Relaxed point defects in CuAgSc2O4 (R-3m)

Each is one defect in a periodic cell, named by the atoms that it adds and removes. Nearby atoms may have rearranged, and its site needn't be the most stable one. Unless it was free, the lattice is the bulk crystal's, which may come from another functional.

Cu in place of one O atom (Ag9Cu10O35Sc18, charge +3), loosely relaxed in r2SCAN+rVV10:
72
Lattice="-4.7945 -8.3043 0 4.7945 -8.3043 0 -1.5982 0.9227 11.8616" pbc="T T T"
Cu 1.595 -13.696 0.04
Cu -0.001 -11.08 0.035
Cu -1.428 -8.364 0.044
Cu 1.513 -8.276 0.041
Cu 3.248 -5.694 0.032
Cu -0.058 -5.546 0.028
Cu -1.584 -2.794 0.04
Cu 1.472 -2.67 0.032
O -1.57 -13.898 1.848
O 0.019 -11.066 1.845
O -3.231 -11.024 1.85
O 0.001 -5.537 1.836
O -1.583 -8.279 1.85
O 1.643 -8.268 1.851
O -3.167 -5.54 1.851
O -1.539 -2.743 1.856
Sc -1.58 -4.597 2.849
Sc 1.623 -4.601 2.768
Sc 0.012 -12.908 2.872
Sc -1.581 -10.149 2.869
Sc 1.61 -10.147 2.87
Sc 0.02 -7.379 2.851
Sc -3.058 -7.305 2.993
Sc 3.092 -7.299 3.039
Sc 0.021 -1.984 3.045
O 0.028 -14.823 3.832
O -3.23 -9.179 3.832
O 3.262 -9.191 3.832
O -1.603 -11.999 3.855
O 1.619 -11.988 3.876
O 0.018 -9.218 3.873
O -1.548 -6.432 3.918
O 1.566 -6.406 3.912
O 0.033 -3.747 3.926
Ag -1.633 -11.998 5.932
Ag 1.572 -11.998 5.947
Ag -3.228 -9.23 5.931
Ag -0.034 -9.247 5.942
Ag -4.806 -6.501 5.926
Ag -1.601 -0.932 5.918
Ag -1.604 -6.466 5.984
Ag 1.542 -6.446 5.969
Ag -0.011 -3.734 5.995
O -1.666 -12.006 8.003
O -3.242 -9.267 8.002
O -0.078 -9.257 8.007
O -4.857 -6.488 7.998
O -1.654 -6.497 8.034
O 1.518 -6.491 8.014
O -3.263 -3.709 8.01
O -0.056 -3.721 8.048
O -1.673 -0.961 7.981
Sc -1.683 -13.845 8.941
Sc -4.853 -8.372 8.927
Sc -0.065 -11.098 9.033
Sc 1.516 -8.351 8.956
Sc -1.664 -8.34 9.045
Sc -3.245 -5.549 8.986
Sc -1.661 -2.8 9.048
Sc -3.264 -11.103 9.079
Sc -0.067 -5.561 9.073
O -0.071 -12.965 10.087
O -1.652 -10.178 10.088
O 1.532 -10.164 10.083
O -3.294 -7.405 10.098
O -0.058 -7.428 10.091
O 3.13 -7.42 10.106
O 1.565 -4.667 10.079
O -1.68 -4.644 10.08
O -0.076 -1.838 10.074
Cu -5.181 -6.737 11.357
Cu 2.279 -7.802 11.801

Cu in place of one O atom (Ag9Cu10O35Sc18, charge -1), loosely relaxed in r2SCAN+rVV10:
72
Lattice="-4.7945 -8.3043 0 4.7945 -8.3043 0 -1.5982 0.9227 11.8616" pbc="T T T"
Cu 0.017 -11.082 0.03
Cu -1.532 -8.478 0.039
Cu 0.062 -5.519 0.028
Cu -1.579 -2.738 0.007
Cu -3.207 -11.013 0.102
O -4.774 -8.441 1.749
O -3.196 -5.293 1.743
O -1.633 -13.711 1.791
O -1.584 -8.389 1.848
O 1.519 -8.289 1.755
O -0.003 -5.487 1.837
O -1.567 -2.721 1.834
O -0.033 -11.064 1.857
O -3.209 -10.954 1.945
Sc -3.178 -7.208 2.385
Sc 3.167 -7.345 2.635
Sc 1.598 -10.109 2.804
Sc -1.538 -10.162 2.902
Sc -0.02 -7.337 2.89
Sc -1.597 -4.575 2.898
Sc 1.586 -4.584 2.857
Sc -0.063 -1.839 2.927
Sc -0.007 -12.887 2.984
O 0.037 -14.836 3.46
O -1.693 -6.455 3.705
O 3.145 -9.136 3.82
O 1.626 -6.455 3.8
O -1.622 -11.97 3.894
O 1.629 -11.9 3.871
O 0.029 -9.194 3.863
O -0.019 -3.69 3.902
Cu -4.359 -7.847 4.798
Ag -3.027 -9.57 5.766
Ag -0.039 -9.236 5.916
Ag -2.21 -6.73 5.882
Ag 1.865 -6.482 5.893
Ag -1.528 -0.904 5.936
Ag -1.666 -11.946 5.957
Ag -3.119 -3.662 5.955
Ag 0.008 -3.64 5.971
Ag -0.105 -14.12 6.106
O -1.605 -12.034 8.018
O -3.181 -9.32 8.045
O 0.007 -9.291 7.962
O -1.596 -6.509 7.993
O 1.626 -6.501 7.979
O -3.152 -3.737 8.034
O 0.012 -3.722 8.028
O -1.565 -1.006 8.015
O -4.772 -6.545 8.222
Sc 0.02 -11.121 8.994
Sc -4.756 -8.38 9.039
Sc -1.598 -8.359 8.975
Sc 1.61 -8.36 8.955
Sc 0.003 -5.605 8.961
Sc -1.579 -13.913 9.061
Sc -3.182 -11.113 9.073
Sc -3.174 -5.614 9.061
Sc -1.582 -2.825 9.076
O 0.012 -12.918 10.044
O 3.155 -7.48 10.031
O 0.025 -7.446 10.005
O -1.552 -10.202 10.076
O 1.596 -10.183 10.051
O -3.126 -7.47 10.103
O -1.557 -4.681 10.08
O 1.591 -4.688 10.052
O 0.006 -1.914 10.143
Cu 0.005 -12.677 11.816
Cu -0.033 -7.437 11.813
Cu 1.537 -4.552 11.849
Cu -1.624 0.706 11.814

Cu in place of one O atom (Ag9Cu10O35Sc18, charge -3, atomic moments summing to 1.3 μB), loosely relaxed in r2SCAN+rVV10:
72
Lattice="-4.7945 -8.3043 0 4.7945 -8.3043 0 -1.5982 0.9227 11.8616" pbc="T T T"
Cu -1.555 -8.304 0.058
Cu 1.551 -2.869 0.052
Cu -0.002 -0.104 0.057
O -1.616 -13.92 1.743
O 0.078 -11.183 1.728
O 1.634 -8.385 1.743
O -3.125 -5.675 1.748
O 0.089 -5.65 1.758
O -1.536 -2.85 1.753
O -3.167 -11.142 1.861
O -4.681 -8.482 1.865
O -1.599 -8.405 1.861
Sc 0.052 -13.043 2.728
Sc -1.471 -10.277 2.755
Sc 1.647 -10.235 2.799
Sc 0.059 -7.489 2.845
Sc 3.253 -7.48 2.763
Sc -1.536 -4.719 2.76
Sc -3.155 -7.443 2.948
Sc 1.63 -4.711 2.866
Sc -0.007 -1.998 2.908
O -0.017 -14.83 3.658
O -1.498 -12.143 3.769
O 1.65 -12.089 3.773
O 0.113 -9.33 3.775
O 3.167 -9.299 3.807
O 1.66 -6.569 3.842
O -1.489 -6.501 3.777
O -0.004 -3.881 3.807
Cu -2.982 -9.61 4.739
Ag -1.701 -11.777 5.85
Ag -0.198 -14.042 5.862
Ag 3.139 -9.175 5.927
Ag -0.79 -9.055 5.89
Ag 1.71 -6.483 5.905
Ag -1.907 -6.331 5.883
Ag -3.116 -3.646 5.853
Ag 0.283 -2.959 5.922
Ag -3.92 -8.099 6.314
O -3.168 -3.668 7.941
O -1.607 -11.991 7.97
O 0.031 -9.188 7.961
O -1.574 -6.427 8.023
O 1.614 -6.437 7.968
O -0.007 -3.689 7.99
O -1.561 -0.88 8.058
O -3.251 -9.193 8.199
O -4.801 -6.522 8.208
Sc 0.01 -11.042 8.91
Sc -1.581 -13.834 9.009
Sc -3.206 -11.057 8.981
Sc -1.592 -8.291 8.976
Sc 1.599 -8.292 8.97
Sc -3.192 -5.537 8.992
Sc 0 -5.51 8.97
Sc -1.581 -2.759 8.969
Sc -4.789 -8.292 9.248
O 0.02 -12.846 10.007
O -1.55 -10.161 10.001
O 1.589 -10.149 9.996
O 0.018 -7.367 10.008
O -1.601 -4.589 10.019
O 1.603 -4.606 10.018
O 3.109 -7.357 10.124
O -3.114 -7.326 10.127
O -0.032 -1.918 10.116
Cu -1.489 -10.212 11.798
Cu 0.038 -7.401 11.809
Cu 1.556 -4.663 11.814
Cu -4.728 -4.612 11.811
Cu -1.534 -4.641 11.82
Cu -3.168 -1.888 11.807

Cu in place of one O atom (Ag9Cu10O35Sc18, charge +2, atomic moments summing to 0.7 μB), loosely relaxed in r2SCAN+rVV10:
72
Lattice="-4.7945 -8.3043 0 4.7945 -8.3043 0 -1.5982 0.9227 11.8616" pbc="T T T"
Cu 1.595 -13.677 0.03
Cu 0.003 -11.067 0.033
Cu 3.174 -11.068 0.036
Cu -1.397 -8.404 0.033
Cu 1.588 -8.318 0.038
Cu 3.233 -5.681 0.027
Cu -0.057 -5.556 0.038
Cu 1.47 -2.63 0.022
Cu 4.087 -8.718 0.256
O -1.595 -13.863 1.841
O -3.215 -11.057 1.838
O -0.001 -11.074 1.849
O -1.552 -8.311 1.841
O -3.18 -5.499 1.84
O 1.586 -8.299 1.853
O -0.017 -5.544 1.853
O -1.604 -2.786 1.852
Sc 1.603 -4.611 2.801
Sc -0.008 -12.919 2.875
Sc -1.6 -10.16 2.877
Sc 1.585 -10.16 2.883
Sc 0.007 -7.387 2.88
Sc -3.113 -7.335 2.862
Sc 3.114 -7.341 2.933
Sc -1.6 -4.608 2.885
Sc -0.007 -1.939 2.93
O 0.017 -14.84 3.807
O -3.254 -9.178 3.805
O 3.236 -9.205 3.835
O -1.616 -12.006 3.875
O 1.59 -12 3.902
O -0.005 -9.232 3.901
O -1.615 -6.469 3.891
O 1.593 -6.439 3.899
O 0.013 -3.705 3.903
Ag -1.636 -12.001 5.943
Ag -3.25 -9.22 5.907
Ag 3.184 -9.232 5.921
Ag -4.81 -6.508 5.906
Ag 1.564 -12.001 5.961
Ag -0.028 -9.242 5.96
Ag -1.634 -6.479 5.961
Ag 1.564 -6.465 5.962
Ag -0.017 -3.707 5.975
O -1.658 -12.004 8.008
O -3.238 -9.26 7.985
O -0.049 -9.244 8.015
O -4.846 -6.474 7.987
O -1.645 -6.481 8.015
O 1.531 -6.485 8.014
O -3.251 -3.704 8.016
O -0.05 -3.712 8.034
O -1.67 -0.951 7.99
Sc -4.852 -8.35 8.938
Sc -1.672 -13.853 8.971
Sc -0.058 -11.086 9.025
Sc -1.648 -8.333 9.016
Sc 1.544 -8.325 9.034
Sc -3.235 -5.547 8.996
Sc -1.649 -2.793 9.05
Sc -3.255 -11.096 9.069
Sc -0.058 -5.553 9.062
O -0.057 -12.95 10.078
O -1.647 -10.164 10.08
O 1.541 -10.167 10.081
O -3.267 -7.406 10.082
O -0.057 -7.413 10.084
O 3.14 -7.412 10.111
O 1.565 -4.656 10.072
O -1.666 -4.64 10.083
O -0.064 -1.829 10.063
Cu -5.169 -6.748 11.422

Cu in place of one O atom (Ag9Cu10O35Sc18, charge -2, atomic moments summing to 0.7 μB), loosely relaxed in r2SCAN+rVV10:
72
Lattice="-4.7945 -8.3043 0 4.7945 -8.3043 0 -1.5982 0.9227 11.8616" pbc="T T T"
Cu -1.537 -13.867 0.039
Cu -0.014 -11.104 0.041
Cu 1.667 -8.381 0.013
Cu 0.027 -5.496 0.017
Cu -3.22 -10.957 0.081
O -3.283 -5.253 1.642
O -1.604 -8.434 1.746
O -1.58 -13.793 1.839
O -4.856 -8.395 1.775
O 1.607 -8.245 1.801
O 0.036 -5.494 1.799
O -1.575 -2.701 1.802
O -0.056 -11.036 1.855
O -3.184 -10.919 1.925
Sc -3.238 -7.202 2.191
Sc 1.582 -10.099 2.819
Sc -0.009 -7.361 2.821
Sc -1.612 -4.563 2.816
Sc 1.588 -4.569 2.806
Sc -0.008 -12.872 2.923
Sc 3.194 -7.346 2.871
Sc -0.064 -1.843 2.942
Sc -1.543 -10.123 2.961
O -1.777 -6.483 3.398
O 0.117 -14.788 3.69
O 1.595 -11.931 3.831
O 0.065 -9.185 3.819
O 3.145 -9.172 3.843
O 1.601 -6.42 3.82
O -0.018 -3.712 3.761
O -1.607 -11.998 3.897
Cu -2.443 -7.789 4.625
Ag -3.394 -9.637 5.777
Ag -4.515 -6.597 5.833
Ag 1.417 -6.438 5.919
Ag -3.062 -3.751 5.925
Ag -1.455 -1.07 5.929
Ag -1.668 -11.998 5.955
Ag -0.596 -8.798 5.994
Ag -1.391 -6.024 6.049
Ag -0.032 -3.67 5.962
O -4.777 -6.552 7.938
O -1.624 -12.055 8.001
O 0.024 -9.326 8.008
O 1.572 -6.531 8.011
O -3.182 -3.768 8.016
O -1.603 -1.023 8.015
O -3.197 -9.372 8.056
O -1.577 -6.547 8.23
O 0.03 -3.789 8.157
Sc -1.596 -13.938 8.929
Sc 0.013 -11.142 8.961
Sc -4.78 -8.403 8.956
Sc -1.596 -8.415 9
Sc 1.597 -8.394 8.972
Sc -3.187 -5.634 9.018
Sc -1.586 -2.856 9.042
Sc -3.199 -11.151 9.11
Sc -0.002 -5.632 9.133
O -0.025 -13.007 9.965
O 1.593 -10.231 10.042
O -3.241 -7.493 10.03
O 3.208 -7.46 10.006
O -1.555 -10.253 10.098
O 0.05 -7.524 10.085
O -1.637 -4.663 10.098
O 1.672 -4.734 10.101
O -0.024 -1.898 10.125
Cu -0.112 -12.718 11.723
Cu -3.237 -7.613 11.812
Cu -3.163 -1.799 11.844
Cu -1.642 0.756 11.814

Cu in place of one Sc atom (Ag9Cu10O36Sc17, charge -2), relaxed in r2SCAN+rVV10:
72
Lattice="-4.7945 -8.3043 0 4.7945 -8.3043 0 -1.5982 0.9227 11.8616" pbc="T T T"
Cu 0.011 -11.078 0.014
Cu -1.529 -8.254 0.033
Cu 4.726 -8.266 0.026
Cu -3.19 -5.527 0.006
Cu 1.592 -2.854 0.032
Cu -1.601 -2.779 0.002
O -1.597 -13.831 1.8
O -3.19 -11.066 1.849
O -0.002 -11.067 1.839
O -4.784 -8.305 1.842
O -1.6 -8.307 1.85
O 1.592 -8.304 1.799
O -3.194 -5.533 1.831
O -0.001 -5.532 1.809
O -1.598 -2.767 1.827
Sc -0.004 -12.919 2.844
Sc 1.6 -10.143 2.842
Sc 0.004 -7.38 2.835
Sc 3.194 -7.378 2.816
Sc -1.596 -4.612 2.843
Sc 1.601 -4.615 2.835
Sc 0.001 -1.844 2.847
Sc -1.599 -10.147 2.868
Sc -3.196 -7.381 2.855
O -0.01 -14.767 3.848
O 3.197 -9.216 3.846
O 1.601 -6.46 3.849
O -1.599 -12.003 3.87
O 1.598 -11.993 3.863
O -3.204 -9.224 3.864
O 0.009 -9.22 3.869
O -1.591 -6.455 3.862
O 0.002 -3.695 3.86
Ag -0.005 -14.718 5.915
Ag -1.595 -11.994 5.948
Ag 1.593 -11.995 5.944
Ag -3.164 -9.245 5.927
Ag 0 -9.226 5.948
Ag 3.16 -9.243 5.91
Ag -1.601 -6.459 5.928
Ag 1.605 -6.46 5.917
Ag 0.004 -3.688 5.926
O -3.129 -9.263 7.945
O -4.792 -6.375 7.933
O -1.687 -0.974 7.923
O -1.596 -11.991 8.002
O -0.002 -9.228 8.003
O -1.587 -6.453 7.973
O 1.59 -6.451 7.966
O -3.201 -3.688 8.001
O 0.003 -3.699 7.972
Sc -1.57 -13.887 9.001
Sc -0.002 -11.069 9.003
Sc -3.22 -11.026 9.008
Sc -1.651 -8.305 9.009
Sc 1.655 -8.304 8.999
Sc -3.223 -5.581 9.003
Sc 0.001 -5.536 9.037
Sc -1.572 -2.72 9
Cu -4.782 -8.314 9.137
O 0.003 -7.386 10.016
O -1.602 -4.61 10.02
O 1.604 -4.613 10.016
O -0.001 -12.916 10.054
O -1.597 -10.152 10.062
O 1.596 -10.151 10.051
O -3.08 -7.312 10.106
O 3.099 -7.326 10.095
O -0.002 -1.961 10.1
Cu -3.193 -12.908 11.829
Cu -0.004 -7.387 11.829
Cu -1.61 -4.604 11.836

Cu in place of one Sc atom (Ag9Cu10O36Sc17, charge -1, atomic moments summing to 1 μB), loosely relaxed in r2SCAN+rVV10:
72
Lattice="-4.7945 -8.3043 0 4.7945 -8.3043 0 -1.5982 0.9227 11.8616" pbc="T T T"
Cu 0.004 -11.08 0.022
Cu -1.535 -8.242 0.043
Cu -3.192 -5.531 0.019
O -1.59 -13.824 1.805
O -3.182 -11.067 1.809
O -0.006 -11.07 1.846
O -4.77 -8.299 1.785
O 1.587 -8.3 1.805
O -3.196 -5.536 1.846
O -0.002 -5.538 1.821
O -1.597 -2.772 1.811
O -1.6 -8.305 1.86
Sc 1.604 -10.144 2.833
Sc 3.204 -7.38 2.797
Sc -1.592 -4.61 2.849
Sc 1.601 -4.612 2.833
Sc 0.01 -1.84 2.819
Sc -0.002 -12.918 2.861
Sc -1.605 -10.147 2.875
Sc -3.198 -7.387 2.867
Sc 0.004 -7.381 2.859
O 3.21 -9.216 3.827
O -0.014 -14.772 3.87
O -1.604 -12 3.881
O 1.603 -11.989 3.869
O -3.21 -9.231 3.895
O 0.011 -9.23 3.88
O -1.595 -6.452 3.881
O 1.615 -6.46 3.855
O 0.007 -3.682 3.858
Ag -1.606 -11.999 5.949
Ag 1.587 -12.005 5.941
Ag -0.012 -9.23 5.949
Ag 3.158 -9.248 5.881
Ag -4.799 -6.483 5.945
Ag -1.593 -6.454 5.946
Ag 1.612 -6.458 5.926
Ag 0.008 -3.685 5.926
Ag -3.256 -9.191 5.971
O -1.742 -1.006 7.888
O -1.609 -11.993 7.997
O -3.256 -9.172 8.028
O -0.035 -9.23 7.998
O -4.779 -6.471 7.994
O -1.587 -6.454 7.994
O 1.606 -6.453 7.986
O -3.219 -3.711 7.994
O 0.011 -3.69 7.982
Sc -1.57 -13.876 9.009
Sc -0.009 -11.074 9.012
Sc -3.221 -11.031 9.024
Cu -4.791 -8.308 9.02
Sc 1.629 -8.323 8.974
Sc -3.203 -5.565 9.04
Sc 0.004 -5.532 9.035
Sc -1.6 -2.738 8.978
Sc -1.632 -8.29 9.057
O 1.587 -10.155 10.033
O 0.031 -7.383 10.029
O 3.263 -7.445 9.998
O -1.588 -4.592 10.034
O 1.61 -4.61 10.03
O -0.028 -1.832 10.027
O -0.011 -12.919 10.059
O -1.605 -10.156 10.063
O -3.066 -7.298 10.119
Cu -3.189 -12.867 11.841
Cu -6.302 -7.434 11.815
Cu -0.022 -7.389 11.841
Cu -3.197 -1.859 11.847
Cu -0.031 -1.842 11.838
Cu -1.61 -4.604 11.852

Sc in place of one O atom (Ag9Cu9O35Sc19, charge +1), loosely relaxed in r2SCAN+rVV10:
72
Lattice="-4.7945 -8.3043 0 4.7945 -8.3043 0 -1.5982 0.9227 11.8616" pbc="T T T"
Cu 1.575 -13.727 0.05
Cu 0.062 -11.092 0.047
Cu 3.102 -11.092 0.047
Cu -0.901 -7.948 0.023
Cu 1.579 -3.519 0.023
Cu 1.637 -8.244 0.064
Cu 3.158 -5.6 0.063
Cu -0.019 -5.525 0.101
Cu 4.275 -8.043 0.442
O -3.257 -11.101 1.74
O -1.631 -8.242 1.718
O -0.086 -11.016 1.841
O -3.244 -5.399 1.848
O -1.748 -2.801 1.846
O -1.749 -13.73 1.857
O 1.425 -8.226 1.859
O -0.099 -5.48 1.921
Sc -0.105 -1.854 2.736
Sc -1.695 -10.102 2.839
Sc -3.245 -7.289 2.756
Sc -0.097 -12.857 2.878
Sc 1.498 -10.102 2.891
Sc -0.115 -7.337 2.946
Sc 3.035 -7.292 2.872
Sc -1.701 -4.554 2.974
Sc 1.501 -4.548 2.964
O -3.34 -9.15 3.553
O -0.084 -14.754 3.682
O 3.151 -9.163 3.675
O -1.688 -11.915 3.927
O -0.124 -9.19 3.923
O -1.75 -6.445 3.907
O -0.086 -3.569 3.907
O 1.482 -11.933 3.951
O 1.504 -6.411 3.954
Ag -3.486 -9.036 5.779
Ag -1.463 -0.8 5.843
Ag -4.83 -6.587 5.851
Ag -1.634 -11.971 5.997
Ag 1.567 -11.983 6.004
Ag -0.054 -9.209 5.996
Ag -1.773 -6.55 6.009
Ag 1.651 -6.481 6.025
Ag 0.004 -3.481 6.008
O -1.578 -12.039 8.069
O -3.006 -9.332 8.101
O 0.055 -9.217 8.065
O -1.588 -6.497 8.1
O 1.684 -6.499 8.096
O -4.752 -6.332 8.055
O -3.123 -3.727 8.065
O 0.044 -3.67 8.097
O -1.683 -1.017 8.053
Sc -4.73 -8.339 8.273
Sc 0.046 -11.097 9.009
Sc 0.047 -5.555 9.012
Sc -1.532 -13.869 9.133
Sc -3.131 -11.089 9.107
Sc -1.542 -8.349 9.1
Sc 1.662 -8.339 9.123
Sc -3.165 -5.544 9.099
Sc -1.569 -2.779 9.101
O 0.05 -12.91 10.116
O -1.508 -10.197 10.114
O 1.618 -10.189 10.111
O 0.068 -7.38 10.123
O 1.63 -4.666 10.122
O -1.54 -4.642 10.147
O -3.271 -7.458 10.18
O 3.365 -7.471 10.2
O 0.03 -1.722 10.182
Sc -4.789 -8.287 11.321

Sc in place of one O atom (Ag9Cu9O35Sc19, charge +3), loosely relaxed in r2SCAN+rVV10:
72
Lattice="-4.7945 -8.3043 0 4.7945 -8.3043 0 -1.5982 0.9227 11.8616" pbc="T T T"
Cu -1.56 -13.796 0.048
Cu 1.587 -8.312 0.047
Cu 0.042 -15.713 0.14
Cu 2.698 -11.358 0.116
Cu 0.054 -11.086 0.052
Cu -1.598 -8.324 0.058
Cu -0.004 -5.557 0.052
Cu -3.166 -5.467 0.053
Cu -2.469 -11.418 0.16
O -1.618 -13.856 1.846
O -3.291 -11.01 1.832
O -4.773 -8.476 1.752
O -0.033 -11.119 1.865
O -1.681 -8.376 1.888
O 1.548 -8.356 1.856
O -3.233 -5.562 1.862
O -0.05 -5.568 1.862
O -1.598 -2.788 1.884
Sc -1.578 -10.209 2.897
Sc 1.563 -10.179 2.944
Sc -3.224 -7.369 2.871
Sc -0.039 -7.419 2.903
Sc 3.144 -7.43 2.856
Sc -1.624 -4.653 2.945
Sc 1.549 -4.657 2.888
Sc -0.038 -12.954 2.973
Sc -0.08 -1.912 3.029
O -0.047 -14.831 3.86
O -1.652 -12.035 3.898
O 1.565 -12.031 3.945
O -0.036 -9.268 3.913
O 3.146 -9.237 3.913
O -1.648 -6.499 3.905
O 1.578 -6.497 3.889
O -0.028 -3.755 3.935
Ag -3.201 -9.234 5.468
Ag -4.742 -6.528 5.949
Ag -1.627 -11.91 5.981
Ag -0.074 -9.236 5.989
Ag -1.629 -6.524 5.981
Ag 1.65 -6.439 5.964
Ag -3.184 -3.674 6.01
Ag 0.088 -3.59 6.007
Ag -1.465 -0.903 5.987
O -3.119 -9.211 8.04
O -4.741 -6.394 8.045
O -1.517 -11.942 8.077
O 0.085 -9.207 8.067
O -1.529 -6.411 8.051
O 1.703 -6.399 8.052
O -3.132 -3.615 8.086
O 0.088 -3.615 8.092
O -1.527 -0.876 8.07
Sc -4.655 -8.249 8.906
Sc -3.104 -11.003 9.049
Sc 1.635 -8.23 8.966
Sc -1.523 -2.75 9.004
Sc -1.522 -13.777 9.062
Sc 0.061 -11.029 9.066
Sc -1.544 -8.258 9.053
Sc -3.109 -5.496 9.081
Sc 0.065 -5.497 9.076
O 0.072 -12.865 10.109
O -1.507 -10.11 10.113
O -3.147 -7.344 10.1
O 0.088 -7.347 10.095
O -1.523 -4.554 10.102
O 1.677 -4.564 10.108
O 1.848 -9.979 10.301
O 3.286 -7.47 10.295
O -0.062 -1.686 10.313
Sc -1.458 -0.776 11.587

Sc in place of one O atom (Ag9Cu9O35Sc19, charge +5), loosely relaxed in r2SCAN+rVV10:
72
Lattice="-4.7945 -8.3043 0 4.7945 -8.3043 0 -1.5982 0.9227 11.8616" pbc="T T T"
Cu -1.604 -8.323 0.049
Cu 0.017 -15.736 0.075
Cu -1.538 -13.784 0.057
Cu 1.587 -13.743 0.05
Cu -2.502 -11.427 0.121
Cu 2.658 -11.358 0.113
Cu 0.065 -11.137 0.053
Cu 1.618 -8.337 0.054
Cu -0.016 -5.524 0.07
O -4.753 -8.438 1.73
O -3.258 -10.993 1.818
O -1.568 -13.816 1.876
O 0.083 -11.15 1.867
O -1.648 -8.356 1.875
O 1.574 -8.358 1.878
O -0.046 -5.535 1.897
O -3.209 -5.43 1.863
O -1.619 -2.793 1.887
Sc -3.205 -7.252 2.647
Sc -1.471 -10.242 2.701
Sc 3.174 -7.402 2.845
Sc -0.015 -7.398 2.915
Sc 1.579 -4.639 2.89
Sc -0.125 -1.932 2.864
Sc 1.59 -10.149 3.02
Sc -1.596 -4.64 3.036
Sc -0.014 -12.939 3.071
O 0.048 -14.876 3.864
O -1.647 -11.929 3.909
O -0.083 -9.272 3.918
O 3.242 -9.222 3.926
O -1.688 -6.539 3.912
O 1.607 -6.476 3.898
O 1.595 -12.004 4.008
O 0.024 -3.666 3.953
Ag -3.095 -9.206 5.894
Ag -4.716 -6.536 5.942
Ag -1.639 -11.897 5.983
Ag -0.071 -9.244 5.98
Ag -1.646 -6.529 5.99
Ag 1.639 -6.427 5.964
Ag 0.094 -3.61 6.016
Ag -1.483 -0.905 5.977
Ag -3.183 -3.68 6.055
O 0.036 -9.224 8.046
O -4.753 -6.41 8.017
O 1.665 -6.411 8.032
O -1.538 -0.9 8.033
O -1.556 -11.947 8.06
O -3.134 -9.235 8.073
O -1.554 -6.437 8.056
O -3.164 -3.643 8.101
O 0.077 -3.638 8.083
Sc 1.608 -8.251 8.915
Sc -4.691 -8.245 8.904
Sc -1.545 -13.791 9.018
Sc -1.545 -2.779 8.979
Sc 0.031 -11.051 9.065
Sc -3.135 -11.042 9.093
Sc -1.554 -8.265 9.111
Sc -3.137 -5.513 9.103
Sc 0.041 -5.517 9.093
O 0.026 -12.89 10.111
O -1.533 -10.136 10.123
O -3.185 -7.365 10.102
O 0.088 -7.376 10.097
O -1.546 -4.565 10.111
O 1.668 -4.598 10.113
O 3.259 -7.484 10.239
O 1.815 -9.998 10.28
O -0.089 -1.71 10.284
Sc -1.507 -0.798 11.487

Sc in place of one O atom (Ag9Cu9O35Sc19, charge -1), loosely relaxed in r2SCAN+rVV10:
72
Lattice="-4.7945 -8.3043 0 4.7945 -8.3043 0 -1.5982 0.9227 11.8616" pbc="T T T"
Cu -0.051 -5.537 0.037
Cu 1.428 -2.827 0.044
Cu 3.133 -5.677 0.051
Cu 4.303 -8.519 0.151
Sc -3.401 -7.476 1.586
O -3.191 -5.413 1.634
O -1.51 -8.323 1.665
O -0.12 -11.122 1.792
O 1.412 -8.35 1.806
O 3.011 -5.523 1.844
O -1.746 -2.868 1.778
O 1.495 -2.904 1.842
O -0.116 -5.587 1.865
Sc 3.029 -7.442 2.728
Sc -0.157 -1.936 2.732
Sc -0.108 -12.98 2.808
Sc -1.727 -10.176 2.8
Sc 1.488 -10.194 2.843
Sc -0.117 -7.426 2.884
Sc -1.711 -4.664 2.858
Sc 1.482 -4.658 2.933
O 0.151 -15.056 3.116
O -3.405 -8.927 3.117
O 3.127 -9.248 3.701
O 1.481 -12.053 3.827
O -1.668 -12.012 3.828
O -0.129 -9.282 3.833
O -1.768 -6.533 3.934
O 1.5 -6.543 3.855
O -0.148 -3.707 3.856
Sc -3.469 -7.519 4.506
Ag 1.511 -12.15 5.898
Ag -1.621 -11.994 5.912
Ag -0.2 -9.229 5.9
Ag 1.665 -6.512 5.94
Ag -0.925 -0.526 5.887
Ag -0.347 -14.402 6.044
Ag -3.081 -9.688 6.042
Ag -1.292 -6.298 5.988
Ag -0.034 -3.605 5.95
O 0.042 -9.186 7.941
O -3.12 -3.689 7.945
O -1.611 -11.999 7.991
O -1.52 -6.426 8.02
O 1.637 -6.421 8.018
O 0.063 -3.687 8.034
O -1.542 -0.913 8.022
O -3.172 -9.239 8.22
O -4.765 -6.463 8.208
Sc 0.043 -11.054 8.875
Sc -1.553 -8.306 9
Sc 1.668 -8.295 8.97
Sc -3.156 -5.521 9.008
Sc -1.558 -2.743 8.983
Sc -1.555 -13.863 9.111
Sc -3.158 -11.056 9.126
Sc -4.776 -8.296 9.113
Sc 0.043 -5.52 9.074
O 0.059 -12.816 9.973
O -1.466 -10.165 10.045
O 1.608 -10.149 10
O -3.081 -7.337 10.031
O 0.065 -7.393 10.052
O 3.16 -7.4 10.13
O -1.565 -4.587 10.083
O 1.637 -4.626 10.117
O -0.015 -1.878 10.116
Cu 0.11 -12.521 11.73
Cu -1.5 -10.154 11.849
Cu 1.55 -10.138 11.82
Cu -2.782 -7.414 11.773
Cu 0.016 -7.427 11.86
